Relaxed structures from a DFT study of interstitial H at the inversion domain boundary of the type IDB* on (10-10) in InN (P63mc)

They can include metastable forms and reference structures, such as a clean host or a free molecule. Learned potentials proposed many of the starting structures, and made any amorphous part.

A guest at one site (HIn144N144, charge +1), relaxed in r2SCAN:
289
Lattice="10.6427 0 0 0 11.4441 0 0 0 36.9844" pbc="T T T"
In 0.005 0.017 0.963
In 3.552 0.017 0.964
In 7.1 0.017 0.963
N 0.006 3.569 0.965
N 3.553 3.569 0.965
N 7.1 3.569 0.965
In 0.005 5.739 0.963
In 3.552 5.739 0.963
In 7.1 5.739 0.963
N 0.005 9.291 0.965
N 3.552 9.291 0.965
N 7.1 9.291 0.965
N 1.779 0.708 1.988
N 5.326 0.708 1.988
N 8.874 0.708 1.988
In 1.779 2.878 1.983
In 5.326 2.877 1.983
In 8.875 2.877 1.982
N 1.779 6.43 1.988
N 5.326 6.43 1.988
N 8.874 6.43 1.988
In 1.779 8.6 1.983
In 5.326 8.6 1.983
In 8.874 8.6 1.983
In 1.782 0.018 4.033
In 5.329 0.018 4.033
In 8.878 0.018 4.033
N 1.782 3.569 4.036
N 5.33 3.569 4.036
N 8.879 3.57 4.034
In 1.782 5.74 4.033
In 5.329 5.74 4.033
In 8.877 5.74 4.032
N 1.782 9.291 4.036
N 5.329 9.291 4.036
N 8.878 9.291 4.035
In 0.009 2.873 5.044
In 3.556 2.873 5.045
In 7.106 2.873 5.042
In 0.008 8.595 5.045
In 3.556 8.595 5.045
In 7.104 8.595 5.044
N 0.008 0.706 5.06
N 3.556 0.706 5.06
N 7.104 0.706 5.059
N 0.008 6.428 5.06
N 3.556 6.428 5.06
N 7.104 6.428 5.058
In 0.011 0.017 7.108
In 3.558 0.017 7.108
In 7.108 0.016 7.107
N 0.011 3.576 7.101
N 3.561 3.575 7.102
N 7.111 3.576 7.098
In 0.011 5.74 7.108
In 3.559 5.74 7.109
In 7.107 5.74 7.107
N 0.011 9.298 7.101
N 3.558 9.297 7.101
N 7.107 9.297 7.1
N 1.785 0.693 8.107
N 5.334 0.689 8.105
N 8.881 0.691 8.109
In 1.785 2.899 8.089
In 5.339 2.895 8.083
In 8.882 2.897 8.092
N 1.785 6.414 8.108
N 5.334 6.415 8.105
N 8.88 6.415 8.107
In 1.784 8.62 8.092
In 5.334 8.622 8.09
In 8.88 8.621 8.092
In 1.79 0.678 10.258
In 5.342 0.673 10.257
In 8.884 0.673 10.261
N 1.789 2.886 10.262
N 5.354 2.88 10.252
N 8.886 2.879 10.263
In 1.786 6.399 10.259
In 5.34 6.401 10.255
In 8.883 6.399 10.258
N 1.787 8.606 10.262
N 5.338 8.607 10.26
N 8.883 8.606 10.262
In 0.011 3.558 11.239
In 3.58 3.563 11.206
In 7.117 3.563 11.245
In 0.013 9.289 11.24
In 3.563 9.289 11.234
In 7.11 9.282 11.245
N 0.018 0.01 11.275
N 3.564 0.009 11.267
N 7.112 0.003 11.273
N 0.013 5.723 11.272
N 3.563 5.726 11.265
N 7.11 5.727 11.272
In 0.023 0.71 13.314
In 3.568 0.701 13.309
In 7.118 0.71 13.312
N 0.038 2.887 13.329
N 3.599 2.871 13.278
N 7.128 2.878 13.315
In 7.111 6.438 13.31
In 3.582 6.463 13.293
In 10.639 6.452 13.302
N 0.006 8.612 13.308
N 3.567 8.618 13.303
N 7.11 8.604 13.313
In 1.854 3.663 14.179
N 1.797 0.011 14.342
N 5.341 0.018 14.336
N 8.892 0.029 14.344
In 5.354 3.573 14.31
In 8.892 3.579 14.334
N 5.333 5.739 14.331
N 8.882 5.745 14.341
N 1.793 5.791 14.323
In 1.786 9.277 14.316
In 5.339 9.291 14.33
In 8.879 9.3 14.331
H 0.782 2.5 15.772
N 1.61 2.819 16.299
In 1.819 0.548 16.417
In 5.341 0.69 16.379
In 8.879 0.704 16.394
N 5.286 2.866 16.365
N 8.876 2.885 16.396
In 1.754 6.449 16.379
In 5.313 6.421 16.377
In 8.845 6.443 16.382
N 1.773 8.618 16.386
N 5.324 8.588 16.382
N 8.863 8.606 16.383
N 0.006 0.006 17.423
N 7.106 0.017 17.414
In 3.578 3.572 17.427
In 7.076 3.558 17.408
N 3.515 5.711 17.393
N 7.08 5.726 17.408
N 10.628 5.781 17.426
In 3.563 9.258 17.423
In 7.092 9.287 17.416
In 10.629 9.272 17.424
N 3.592 11.438 17.436
In 10.543 3.649 17.535
N 3.502 2.861 19.432
In 3.543 0.685 19.485
In 7.086 0.696 19.47
In 10.633 0.69 19.478
N 7.071 2.869 19.451
N 10.616 2.864 19.505
In 3.526 6.413 19.467
In 7.078 6.42 19.463
In 10.624 6.447 19.495
N 3.538 8.58 19.463
N 7.085 8.59 19.458
N 10.631 8.606 19.472
N 1.766 0.007 20.49
N 5.316 0.003 20.49
N 8.857 0.011 20.489
In 1.753 3.563 20.513
In 5.298 3.554 20.485
In 8.828 3.559 20.519
N 1.757 5.728 20.487
N 5.301 5.721 20.475
N 8.849 5.728 20.486
In 1.767 9.281 20.498
In 5.314 9.275 20.494
In 8.851 9.285 20.499
In 5.311 0.687 22.55
N 1.761 2.859 22.54
N 5.3 2.86 22.521
N 8.849 2.859 22.547
In 5.306 6.411 22.539
In 8.852 6.415 22.549
N 1.764 8.585 22.535
N 5.31 8.581 22.532
N 8.856 8.584 22.536
In 1.763 0.688 22.553
In 8.856 0.688 22.551
In 1.762 6.415 22.551
N 10.631 0 23.559
In 3.535 3.556 23.564
In 7.072 3.555 23.563
In 10.627 3.556 23.564
N 3.536 5.721 23.556
N 7.077 5.721 23.554
N 10.628 5.722 23.555
In 3.538 9.276 23.561
In 7.082 9.275 23.562
In 10.631 9.277 23.561
N 3.538 11.443 23.559
N 7.083 11.443 23.56
In 3.538 0.682 25.625
In 7.085 0.683 25.625
In 10.633 0.683 25.625
N 3.538 2.847 25.601
N 7.081 2.847 25.6
N 10.632 2.848 25.601
In 3.538 6.406 25.623
In 7.083 6.405 25.622
In 10.632 6.406 25.623
N 3.539 8.57 25.601
N 7.085 8.569 25.601
N 10.633 8.57 25.6
N 1.764 0.007 26.605
N 5.312 0.006 26.607
N 8.859 0.007 26.605
In 1.763 3.522 26.608
In 5.31 3.522 26.611
In 8.857 3.522 26.606
N 1.763 5.728 26.603
N 5.311 5.728 26.605
N 8.857 5.728 26.602
In 1.764 9.244 26.608
In 5.312 9.244 26.609
In 8.859 9.244 26.608
In 1.768 0.028 28.772
In 5.316 0.028 28.773
In 8.863 0.028 28.772
N 1.768 3.545 28.762
N 5.316 3.545 28.764
N 8.863 3.544 28.76
In 1.768 5.751 28.77
In 5.316 5.751 28.772
In 8.863 5.75 28.77
N 1.769 9.266 28.762
N 5.316 9.266 28.763
N 8.864 9.266 28.762
N 3.542 0.706 29.765
N 7.09 0.706 29.765
N 10.637 0.706 29.765
In 3.542 2.87 29.758
In 7.09 2.87 29.757
In 10.637 2.871 29.756
N 3.541 6.428 29.765
N 7.09 6.428 29.764
N 10.637 6.428 29.763
In 3.542 8.592 29.757
In 7.09 8.592 29.757
In 10.638 8.592 29.757
In 3.545 0.006 31.819
In 7.093 0.006 31.819
In 10.64 0.006 31.818
N 3.545 3.561 31.808
N 7.093 3.561 31.808
N 10.64 3.561 31.807
In 3.545 5.728 31.818
In 7.093 5.728 31.818
In 10.64 5.728 31.818
N 3.546 9.283 31.808
N 7.093 9.283 31.808
N 10.641 9.283 31.808
N 1.771 0.704 32.83
N 5.319 0.704 32.83
N 8.867 0.704 32.83
In 1.771 2.874 32.831
In 5.319 2.874 32.831
In 8.867 2.874 32.831
N 1.771 6.426 32.83
N 5.319 6.426 32.83
N 8.867 6.426 32.83
In 1.772 8.596 32.831
In 5.32 8.596 32.831
In 8.867 8.596 32.831
In 1.775 0.014 34.88
In 5.323 0.014 34.881
In 8.87 0.014 34.88
N 1.775 3.567 34.878
N 5.323 3.567 34.879
N 8.871 3.566 34.879
In 1.775 5.736 34.88
In 5.322 5.736 34.88
In 8.87 5.736 34.88
N 1.775 9.288 34.878
N 5.323 9.288 34.879
N 8.87 9.288 34.879
N 0.001 0.707 35.901
N 3.549 0.707 35.901
N 7.096 0.707 35.901
In 0.002 2.877 35.9
In 3.549 2.877 35.9
In 7.097 2.877 35.9
N 0.001 6.429 35.901
N 3.549 6.429 35.901
N 7.096 6.429 35.901
In 0.002 8.599 35.9
In 3.549 8.599 35.9
In 7.097 8.599 35.9

A guest at one site (HIn144N144, charge +1), relaxed in r2SCAN:
289
Lattice="10.6427 0 0 0 11.4441 0 0 0 36.9844" pbc="T T T"
In 0.124 5.726 0.876
In 6.972 5.727 0.875
In 3.548 0.003 0.955
N 3.548 3.544 0.963
N 7.102 3.562 0.964
N 10.636 3.562 0.964
In 3.548 5.712 0.955
N 7.101 9.226 0.964
N 10.637 9.226 0.964
N 3.547 9.276 0.956
In 0.008 11.423 0.956
In 7.088 11.423 0.955
N 1.769 0.678 1.986
N 5.326 0.678 1.986
N 8.869 0.651 1.991
In 8.869 2.81 1.984
In 1.772 2.85 1.986
In 5.323 2.85 1.986
N 8.869 6.278 1.982
N 1.794 6.419 2.001
N 5.302 6.419 2.001
In 1.789 8.589 1.997
In 5.305 8.589 1.997
In 8.869 8.638 1.998
H 8.867 5.253 2.07
In 1.777 0.008 4.045
In 5.319 0.008 4.045
N 1.772 3.545 4.032
N 5.324 3.545 4.032
N 8.87 3.58 4.024
In 1.781 5.712 4.05
In 5.316 5.712 4.05
N 8.87 9.234 4.043
N 1.778 9.279 4.038
N 5.318 9.279 4.038
In 8.87 11.431 4.056
In 8.87 5.743 4.236
N 3.548 0.695 5.062
N 7.1 0.687 5.061
N 10.639 0.687 5.061
In 0 2.856 5.059
In 3.548 2.86 5.062
In 7.097 2.856 5.058
N 0.035 6.429 5.098
N 3.549 6.414 5.064
N 7.062 6.428 5.098
In 0.022 8.595 5.08
In 3.548 8.582 5.068
In 7.074 8.595 5.081
In 0.002 0.019 7.135
In 3.549 0.014 7.128
In 7.096 0.019 7.135
N 0.001 3.569 7.099
N 3.549 3.572 7.101
N 7.097 3.569 7.099
In 3.549 5.736 7.133
N 0.002 9.298 7.114
N 3.549 9.293 7.106
N 7.096 9.298 7.114
In 0.017 5.732 7.169
In 7.08 5.732 7.169
N 1.777 0.691 8.112
N 5.321 0.691 8.112
N 8.87 0.694 8.114
In 1.777 2.896 8.113
In 5.32 2.896 8.113
In 8.87 2.899 8.115
N 1.786 6.42 8.127
N 5.311 6.42 8.127
N 8.87 6.414 8.116
In 1.778 8.627 8.125
In 5.319 8.627 8.125
In 8.87 8.623 8.12
In 1.775 0.677 10.283
In 5.323 0.677 10.283
In 8.871 0.679 10.284
N 1.775 2.884 10.265
N 5.323 2.884 10.265
N 8.871 2.886 10.266
In 1.779 6.403 10.295
In 5.319 6.403 10.295
In 8.871 6.401 10.29
N 1.776 8.609 10.275
N 5.322 8.609 10.275
N 8.871 8.606 10.271
N 0.001 0.001 11.273
N 3.549 0.003 11.274
N 7.097 0.001 11.273
In 0.002 3.558 11.266
In 3.549 3.556 11.266
In 7.096 3.558 11.266
N 0.002 5.722 11.276
N 3.549 5.72 11.283
N 7.096 5.722 11.276
In 0.001 9.282 11.27
In 3.549 9.283 11.273
In 7.097 9.282 11.27
In 0.002 0.702 13.331
In 3.549 0.702 13.332
In 7.097 0.702 13.33
N 0.002 2.868 13.314
N 3.549 2.868 13.315
N 7.097 2.868 13.314
In 0.001 6.423 13.333
In 3.549 6.423 13.337
In 7.097 6.423 13.333
N 0.001 8.59 13.317
N 3.549 8.59 13.319
N 7.097 8.59 13.317
N 1.775 0.004 14.339
N 5.323 0.004 14.339
N 8.87 0.004 14.338
In 1.775 3.555 14.342
In 5.323 3.555 14.342
In 8.87 3.555 14.341
N 1.774 5.726 14.341
N 5.324 5.726 14.341
N 8.87 5.726 14.34
In 1.775 9.278 14.344
In 5.323 9.278 14.344
In 8.87 9.278 14.344
In 1.775 0.694 16.392
In 5.323 0.694 16.392
In 8.87 0.694 16.392
N 1.775 2.863 16.386
N 5.323 2.863 16.386
N 8.87 2.864 16.386
In 1.775 6.416 16.394
In 5.323 6.416 16.394
In 8.87 6.416 16.393
N 1.775 8.585 16.388
N 5.323 8.585 16.388
N 8.87 8.585 16.388
N 0.001 0.001 17.409
N 3.549 0.001 17.409
N 7.097 0.001 17.409
In 0.001 3.553 17.411
In 3.549 3.553 17.411
In 7.097 3.553 17.411
N 0.001 5.723 17.41
N 3.549 5.723 17.41
N 7.097 5.723 17.41
In 0.001 9.276 17.413
In 3.549 9.276 17.412
In 7.097 9.276 17.413
In 0.001 0.691 19.459
In 3.548 0.691 19.459
In 7.096 0.691 19.459
N 0.001 2.861 19.457
N 3.549 2.861 19.457
N 7.096 2.861 19.457
In 0.001 6.413 19.459
In 3.548 6.413 19.459
In 7.096 6.413 19.459
N 0.001 8.583 19.458
N 3.549 8.583 19.458
N 7.096 8.583 19.458
N 1.775 0.001 20.48
N 5.322 0.001 20.48
N 8.87 0.001 20.48
In 1.775 3.553 20.478
In 5.322 3.553 20.478
In 8.87 3.553 20.478
N 1.775 5.723 20.479
N 5.322 5.723 20.479
N 8.87 5.722 20.48
In 1.775 9.275 20.479
In 5.322 9.275 20.479
In 8.87 9.275 20.479
In 1.774 0.691 22.528
In 5.322 0.691 22.528
In 8.869 0.691 22.528
N 1.774 2.861 22.527
N 5.322 2.861 22.527
N 8.869 2.861 22.527
In 1.774 6.413 22.527
In 5.322 6.413 22.527
In 8.869 6.413 22.527
N 1.774 8.584 22.528
N 5.322 8.584 22.528
N 8.869 8.584 22.528
N 0 0.003 23.55
N 3.548 0.003 23.55
N 7.096 0.003 23.55
In 0 3.558 23.539
In 3.548 3.558 23.539
In 7.096 3.558 23.539
N 0 5.725 23.549
N 3.548 5.725 23.549
N 7.096 5.725 23.549
In 0 9.28 23.54
In 3.548 9.28 23.54
In 7.096 9.28 23.54
In 0 0.692 25.601
In 3.548 0.692 25.601
In 7.095 0.692 25.601
N 0 2.856 25.592
N 3.548 2.856 25.592
N 7.095 2.856 25.592
In 0 6.414 25.6
In 3.548 6.414 25.6
In 7.096 6.414 25.6
N 0 8.578 25.592
N 3.548 8.578 25.593
N 7.095 8.578 25.592
N 1.774 0.018 26.596
N 5.322 0.018 26.596
N 8.869 0.018 26.596
In 1.774 3.532 26.585
In 5.322 3.532 26.585
In 8.869 3.532 26.586
N 1.773 5.738 26.592
N 5.322 5.738 26.592
N 8.869 5.739 26.593
In 1.774 9.256 26.585
In 5.322 9.256 26.585
In 8.869 9.256 26.586
In 1.773 0.039 28.75
In 5.321 0.039 28.75
In 1.772 5.761 28.745
In 5.322 5.761 28.745
In 8.868 5.76 28.747
In 8.869 0.038 28.75
N 1.773 3.554 28.752
N 5.321 3.554 28.752
N 8.869 3.553 28.752
N 1.773 9.276 28.752
N 5.321 9.276 28.752
N 8.869 9.276 28.752
In 0 2.876 29.734
In 3.547 2.876 29.733
In 7.095 2.876 29.734
N 3.547 6.436 29.747
In 0 8.599 29.733
In 3.547 8.6 29.731
In 7.095 8.599 29.733
N -0.001 0.712 29.758
N 3.547 0.712 29.757
N 7.095 0.712 29.758
N -0.001 6.435 29.753
N 7.095 6.435 29.753
In -0.001 0.004 31.797
In 3.547 0.006 31.797
In 7.095 0.004 31.797
N 0 3.559 31.801
N 3.547 3.558 31.801
N 7.095 3.559 31.801
In -0.001 5.725 31.791
In 3.547 5.725 31.781
In 7.095 5.725 31.791
N 0 9.281 31.799
N 3.547 9.284 31.797
N 7.095 9.281 31.799
N 1.773 0.696 32.824
N 5.322 0.696 32.824
N 8.869 0.696 32.824
In 1.773 2.866 32.811
In 5.321 2.866 32.81
In 8.869 2.866 32.809
N 1.777 6.422 32.808
N 5.318 6.423 32.808
N 8.869 6.418 32.819
In 1.775 8.594 32.807
In 5.319 8.594 32.807
In 8.868 8.589 32.805
In 1.789 5.719 34.835
In 5.306 5.719 34.835
In 8.869 5.709 34.849
In 1.778 0.003 34.863
In 5.317 0.003 34.863
In 8.869 0.004 34.862
N 8.869 3.542 34.875
N 1.771 3.55 34.874
N 5.323 3.55 34.874
N 1.777 9.276 34.87
N 5.317 9.277 34.87
N 8.869 9.277 34.867
N 0 0.679 35.904
N 3.547 0.692 35.898
N 7.094 0.679 35.904
In 0 2.851 35.89
In 3.547 2.86 35.889
In 7.095 2.852 35.89
N 0.007 6.42 35.857
N 3.547 6.409 35.897
N 7.088 6.42 35.857
In 0.001 8.589 35.867
In 3.547 8.582 35.888
In 7.094 8.59 35.867

A guest at one site (HIn144N144, charge +1), relaxed in r2SCAN:
289
Lattice="10.6427 0 0 0 11.4441 0 0 0 36.9844" pbc="T T T"
In 10.236 11.236 0.669
N 10.608 9.19 0.936
In 3.542 11.429 0.943
In 7.012 0 0.967
N 0.024 3.535 0.971
N 7.104 3.533 0.962
N 3.577 3.582 0.952
In -0.001 5.72 0.964
In 7.085 5.705 0.959
In 3.556 5.753 0.959
N 3.528 9.272 0.963
N 7.088 9.275 0.964
H 0.955 0.663 1.985
N 5.276 0.698 2.005
N 8.844 0.68 1.978
In 5.327 2.873 1.999
In 8.883 2.868 1.987
In 1.824 3 2.026
N 1.769 6.416 1.996
N 5.327 6.419 1.993
N 8.862 6.374 1.993
In 8.826 8.526 2.015
In 1.766 8.588 2.003
In 5.311 8.584 1.997
N 1.945 0.812 2.174
N 8.886 3.539 4.034
N 5.337 3.558 4.042
N 1.782 9.277 4.048
N 5.33 9.282 4.038
N 8.877 9.269 4.033
In 5.339 0.007 4.064
N 1.795 3.593 4.081
In 5.332 5.73 4.05
In 8.876 5.711 4.057
In 1.784 5.761 4.071
In 8.892 11.434 4.05
In 1.836 11.43 4.199
N 0.013 0.697 5.071
N 3.606 0.714 5.128
N 7.123 0.693 5.057
In 0.016 2.869 5.073
In 3.572 2.881 5.089
In 7.11 2.861 5.067
N 3.566 6.425 5.075
N 7.106 6.416 5.064
N 10.641 6.422 5.072
In 0.001 8.583 5.075
In 3.568 8.584 5.078
In 7.101 8.583 5.07
In 7.113 0.017 7.132
N 0.012 3.573 7.112
N 3.565 3.58 7.127
N 7.109 3.573 7.105
In 0.009 5.738 7.139
In 3.56 5.743 7.143
In 7.106 5.738 7.133
N 0.009 9.3 7.109
N 3.56 9.298 7.115
N 7.106 9.297 7.105
In 0.007 0.02 7.151
In 3.579 0.017 7.183
N 1.785 0.697 8.122
N 5.356 0.699 8.135
N 8.878 0.698 8.121
In 1.786 2.905 8.125
In 5.341 2.905 8.129
In 8.879 2.905 8.122
N 1.783 6.419 8.116
N 5.336 6.417 8.119
N 8.878 6.416 8.117
In 1.783 8.624 8.12
In 5.336 8.622 8.122
In 8.878 8.622 8.119
In 1.782 0.681 10.292
In 5.338 0.682 10.3
In 8.877 0.679 10.29
N 1.782 2.886 10.276
N 5.332 2.887 10.28
N 8.877 2.885 10.274
In 1.782 6.401 10.286
In 5.331 6.399 10.288
In 8.877 6.4 10.286
N 1.782 8.607 10.272
N 5.331 8.606 10.274
N 8.877 8.606 10.271
N 0.008 0 11.278
N 3.558 0.001 11.277
In 0.008 3.56 11.272
In 3.556 3.56 11.272
In 7.106 3.561 11.275
N 0.008 5.723 11.276
N 3.556 5.724 11.276
N 7.105 5.724 11.279
In 0.008 9.28 11.269
In 3.556 9.281 11.269
In 7.105 9.279 11.271
N 7.109 11.443 11.285
In 0.006 0.701 13.334
In 3.554 0.701 13.334
In 7.104 0.701 13.339
N 0.006 2.868 13.32
N 3.554 2.868 13.32
N 7.102 2.868 13.323
In 0.006 6.423 13.332
In 3.554 6.424 13.332
In 7.102 6.424 13.334
N 0.006 8.59 13.318
N 3.554 8.59 13.318
N 7.102 8.59 13.32
N 1.78 0.003 14.341
N 5.328 0.004 14.342
N 8.877 0.003 14.345
In 1.78 3.555 14.345
In 5.327 3.555 14.345
In 8.876 3.556 14.346
N 1.78 5.726 14.341
N 5.327 5.726 14.341
N 8.876 5.726 14.342
In 1.78 9.277 14.343
In 5.327 9.277 14.344
In 8.876 9.277 14.345
In 1.778 0.693 16.393
In 5.325 0.693 16.394
In 8.873 0.693 16.395
N 1.777 2.863 16.389
N 5.325 2.863 16.39
N 8.873 2.863 16.391
In 1.778 6.415 16.393
In 5.325 6.415 16.393
In 8.873 6.415 16.394
N 1.777 8.585 16.388
N 5.325 8.585 16.389
N 8.873 8.585 16.389
N 0.005 0 17.411
N 3.551 0 17.411
N 7.099 0 17.411
In 0.004 3.553 17.413
In 3.551 3.553 17.413
In 7.099 3.553 17.413
N 0.004 5.723 17.411
N 3.551 5.723 17.411
N 7.099 5.723 17.411
In 0.004 9.275 17.412
In 3.551 9.275 17.412
In 7.098 9.275 17.412
In 0.001 0.691 19.459
In 3.548 0.691 19.459
In 7.096 0.691 19.459
N 0.001 2.861 19.459
N 3.548 2.861 19.459
N 7.096 2.861 19.459
In 0.001 6.413 19.459
In 3.549 6.413 19.459
In 7.096 6.413 19.459
N 0.001 8.582 19.458
N 3.548 8.583 19.458
N 7.096 8.583 19.459
N 1.775 -0.001 20.48
N 5.322 0 20.48
N 8.87 0 20.48
In 1.774 3.552 20.479
In 5.322 3.552 20.479
In 8.87 3.552 20.479
N 1.775 5.722 20.481
N 5.322 5.722 20.48
N 8.87 5.722 20.481
In 1.774 9.274 20.478
In 5.322 9.274 20.478
In 8.87 9.274 20.478
In 1.771 0.69 22.526
In 5.32 0.69 22.526
In 8.867 0.69 22.527
N 1.771 2.86 22.528
N 5.319 2.86 22.528
N 8.867 2.86 22.529
In 1.772 6.412 22.527
In 5.32 6.412 22.527
In 8.867 6.412 22.527
N 1.771 8.582 22.528
N 5.319 8.582 22.528
N 8.867 8.582 22.528
N 3.545 0.001 23.547
N 7.093 0.001 23.548
N 10.641 0.001 23.549
In 3.545 3.557 23.538
In 7.093 3.557 23.539
In 10.641 3.557 23.539
N 3.546 5.723 23.55
N 7.093 5.723 23.55
In 3.545 9.279 23.538
In 7.093 9.279 23.538
In 10.641 9.279 23.539
N 10.641 5.724 23.55
In 3.542 0.691 25.596
In 7.091 0.691 25.598
In 10.638 0.691 25.599
N 3.542 2.855 25.592
N 7.09 2.855 25.593
N 10.638 2.855 25.593
In 3.543 6.412 25.6
In 7.091 6.412 25.6
In 10.638 6.412 25.601
N 3.542 8.576 25.591
N 7.091 8.576 25.591
N 10.638 8.576 25.592
N 1.77 0.015 26.592
N 5.315 0.014 26.588
N 8.864 0.015 26.592
In 1.769 3.532 26.585
In 5.316 3.532 26.584
In 8.864 3.532 26.585
N 1.769 5.738 26.596
N 5.317 5.739 26.595
N 8.865 5.738 26.596
In 1.769 9.253 26.584
In 5.316 9.252 26.582
In 8.864 9.253 26.584
In 1.766 0.036 28.744
In 5.308 0.037 28.738
In 8.86 0.037 28.744
In 1.767 5.758 28.75
In 5.313 5.758 28.748
In 8.861 5.757 28.749
N 5.312 9.274 28.749
N 1.766 3.552 28.752
N 5.312 3.553 28.751
N 8.861 3.551 28.752
N 1.766 9.273 28.752
N 8.86 9.274 28.752
N 7.081 0.712 29.741
N 10.635 0.71 29.748
In 3.54 2.875 29.733
In 7.085 2.876 29.73
In 10.635 2.874 29.731
In 3.54 8.595 29.731
In 7.085 8.595 29.729
In 10.634 8.594 29.73
N 3.539 0.71 29.753
N 3.54 6.431 29.758
N 7.087 6.431 29.756
N 10.635 6.43 29.758
In 3.537 -0.001 31.789
N 3.539 3.554 31.8
N 7.082 3.557 31.797
N 10.636 3.555 31.798
In 3.541 5.721 31.796
In 7.082 5.724 31.795
In 10.635 5.721 31.796
N 3.54 9.277 31.798
N 7.081 9.276 31.798
N 10.632 9.273 31.8
In 7.065 11.442 31.771
In 10.635 11.439 31.78
N 1.761 0.69 32.814
N 5.307 0.694 32.824
N 8.847 0.702 32.772
In 1.766 2.861 32.807
In 5.312 2.866 32.812
In 8.859 2.873 32.801
N 1.766 6.412 32.824
N 5.312 6.415 32.827
N 8.859 6.41 32.824
In 1.768 8.581 32.801
In 5.31 8.585 32.814
In 8.854 8.578 32.802
In 1.769 11.428 34.842
In 8.802 11.439 34.775
N 1.769 3.535 34.871
N 5.315 3.546 34.873
N 8.859 3.534 34.871
In 1.777 5.704 34.858
In 5.315 5.719 34.866
In 8.848 5.703 34.86
N 1.762 9.264 34.867
N 5.31 9.274 34.876
N 8.858 9.27 34.87
In 5.298 11.442 34.861
N 10.604 0.696 35.813
In 10.637 8.512 35.836
N 3.519 0.69 35.902
N 7.08 0.677 35.899
In 3.543 2.866 35.895
In 7.085 2.854 35.891
In 10.638 2.876 35.894
N 3.539 6.412 35.893
N 7.088 6.406 35.902
N 10.635 6.364 35.889
In 3.537 8.578 35.887
In 7.082 8.576 35.893
